Relaxed surfaces of Fe2Si (P-3m1)

Miller indices refer to the conventional cell with roughly a = 4.0 Å, c = 5.0 Å. A slab's termination, or an adsorbate's site, needn't be the most stable one. Unless it was free, the lattice is the bulk crystal's, which may come from another functional.

A (11-20) slab with H added as an adsorbate (Fe40HSi20, net moment 6.2 μB), relaxed in RPBE with the first 36 atoms held:
61
Lattice="6.8485 0 0 0 9.7681 0 0 0 22.048" pbc="T T F"
Si 2.148 0.974 5.736
Si 4.7 3.91 5.736
Fe 4.495 1.489 5.756
Fe 0 2.442 5.793
Fe 2.353 3.395 5.756
Si 2.174 5.884 5.752
Fe 4.52 6.364 5.77
Fe 0 7.326 5.816
Fe 2.329 8.288 5.77
Si 4.675 8.768 5.752
Fe 0.003 4.886 5.936
Fe 6.846 9.766 5.936
Fe 3.424 2.442 7.726
Fe 3.424 7.326 7.715
Fe 3.414 -0.001 7.803
Si 5.669 0.889 7.813
Fe 1.128 1.592 7.817
Fe 5.721 3.292 7.817
Si 1.179 3.995 7.813
Fe 3.435 4.885 7.803
Si 5.685 5.765 7.821
Fe 1.136 6.477 7.807
Fe 5.713 8.175 7.807
Si 1.164 8.887 7.821
Fe 6.843 -0.001 9.774
Si 2.299 0.884 9.774
Fe 4.556 1.573 9.774
Fe 0 2.442 9.774
Fe 2.292 3.311 9.774
Si 4.549 4 9.774
Fe 0.005 4.885 9.774
Si 2.309 5.767 9.774
Fe 4.561 6.47 9.774
Fe 0 7.326 9.774
Fe 2.288 8.182 9.774
Si 4.54 8.885 9.774
Fe 3.418 0.004 11.741
Si 5.67 0.892 11.74
Fe 1.124 1.594 11.726
Fe 5.721 3.288 11.732
Si 1.168 4.005 11.73
Fe 3.436 4.889 11.745
Si 5.7 5.752 11.745
Fe 1.14 6.485 11.732
Fe 5.718 8.17 11.739
Si 1.17 8.888 11.722
Fe 3.411 2.455 11.833
Fe 3.432 7.335 11.827
Fe 0.063 4.874 13.622
Fe 0.007 9.752 13.601
Fe 0.013 7.307 13.734
Si 2.143 0.987 13.801
Fe 4.488 1.5 13.786
Fe 6.836 2.411 13.784
Fe 2.349 3.417 13.823
Si 4.716 3.923 13.797
Si 2.206 5.907 13.76
Fe 4.54 6.363 13.773
Fe 2.343 8.305 13.778
Si 4.689 8.775 13.79
H 0.811 3.705 14.704

A (11-20) slab with Cl added as an adsorbate (ClFe40Si20, net moment 3.8 μB), relaxed in RPBE with the first 36 atoms held:
61
Lattice="6.8485 0 0 0 9.7681 0 0 0 22.048" pbc="T T F"
Si 2.148 0.974 5.736
Si 4.7 3.91 5.736
Fe 4.495 1.489 5.756
Fe 0 2.442 5.793
Fe 2.353 3.395 5.756
Si 2.174 5.884 5.752
Fe 4.52 6.364 5.77
Fe 0 7.326 5.816
Fe 2.329 8.288 5.77
Si 4.675 8.768 5.752
Fe 0.003 4.886 5.936
Fe 6.846 9.766 5.936
Fe 3.424 2.442 7.726
Fe 3.424 7.326 7.715
Fe 3.414 -0.001 7.803
Si 5.669 0.889 7.813
Fe 1.128 1.592 7.817
Fe 5.721 3.292 7.817
Si 1.179 3.995 7.813
Fe 3.435 4.885 7.803
Si 5.685 5.765 7.821
Fe 1.136 6.477 7.807
Fe 5.713 8.175 7.807
Si 1.164 8.887 7.821
Fe 6.843 -0.001 9.774
Si 2.299 0.884 9.774
Fe 4.556 1.573 9.774
Fe 0 2.442 9.774
Fe 2.292 3.311 9.774
Si 4.549 4 9.774
Fe 0.005 4.885 9.774
Si 2.309 5.767 9.774
Fe 4.561 6.47 9.774
Fe 0 7.326 9.774
Fe 2.288 8.182 9.774
Si 4.54 8.885 9.774
Fe 3.426 0.005 11.727
Si 5.676 0.896 11.739
Fe 1.121 1.603 11.731
Fe 3.431 4.887 11.736
Si 5.688 5.767 11.737
Fe 1.128 6.47 11.735
Fe 5.717 8.179 11.734
Si 1.173 8.883 11.715
Fe 3.406 2.457 11.829
Fe 5.733 3.301 11.761
Si 1.174 4.003 11.756
Fe 3.428 7.339 11.815
Fe 0.018 9.729 13.598
Si 2.176 0.939 13.744
Si 4.627 3.942 13.736
Fe 0.031 4.865 13.699
Si 2.238 5.897 13.728
Fe 0.011 7.269 13.744
Fe 4.488 1.506 13.789
Fe 6.802 2.335 13.818
Fe 2.326 3.403 13.829
Fe 4.544 6.404 13.759
Fe 2.351 8.284 13.755
Si 4.681 8.803 13.78
Cl 0.782 3.612 15.654

A (11-20) slab with Cl added as an adsorbate (ClFe40Si20, net moment 3.3 μB), relaxed in RPBE with the first 36 atoms held:
61
Lattice="6.8485 0 0 0 9.7681 0 0 0 22.048" pbc="T T F"
Si 2.148 0.974 5.736
Si 4.7 3.91 5.736
Fe 4.495 1.489 5.756
Fe 0 2.442 5.793
Fe 2.353 3.395 5.756
Si 2.174 5.884 5.752
Fe 4.52 6.364 5.77
Fe 0 7.326 5.816
Fe 2.329 8.288 5.77
Si 4.675 8.768 5.752
Fe 0.003 4.886 5.936
Fe 6.846 9.766 5.936
Fe 3.424 2.442 7.726
Fe 3.424 7.326 7.715
Fe 3.414 -0.001 7.803
Si 5.669 0.889 7.813
Fe 1.128 1.592 7.817
Fe 5.721 3.292 7.817
Si 1.179 3.995 7.813
Fe 3.435 4.885 7.803
Si 5.685 5.765 7.821
Fe 1.136 6.477 7.807
Fe 5.713 8.175 7.807
Si 1.164 8.887 7.821
Fe 6.843 -0.001 9.774
Si 2.299 0.884 9.774
Fe 4.556 1.573 9.774
Fe 0 2.442 9.774
Fe 2.292 3.311 9.774
Si 4.549 4 9.774
Fe 0.005 4.885 9.774
Si 2.309 5.767 9.774
Fe 4.561 6.47 9.774
Fe 0 7.326 9.774
Fe 2.288 8.182 9.774
Si 4.54 8.885 9.774
Fe 3.426 0.002 11.736
Si 5.687 0.882 11.739
Fe 1.128 1.588 11.735
Fe 5.721 3.299 11.733
Si 1.176 4.002 11.719
Fe 3.431 4.892 11.727
Si 5.678 5.783 11.733
Fe 1.123 6.485 11.734
Fe 3.431 2.456 11.814
Fe 3.406 7.341 11.828
Fe 5.729 8.187 11.763
Si 1.172 8.887 11.752
Fe 0.02 4.843 13.605
Si 2.242 1.011 13.728
Fe 0.014 2.385 13.746
Si 2.179 5.823 13.745
Si 4.622 8.825 13.738
Fe 0.028 9.751 13.703
Fe 4.55 1.521 13.761
Fe 2.355 3.398 13.754
Si 4.682 3.92 13.782
Fe 4.49 6.389 13.784
Fe 6.802 7.217 13.817
Fe 2.322 8.29 13.826
Cl 0.786 8.496 15.652
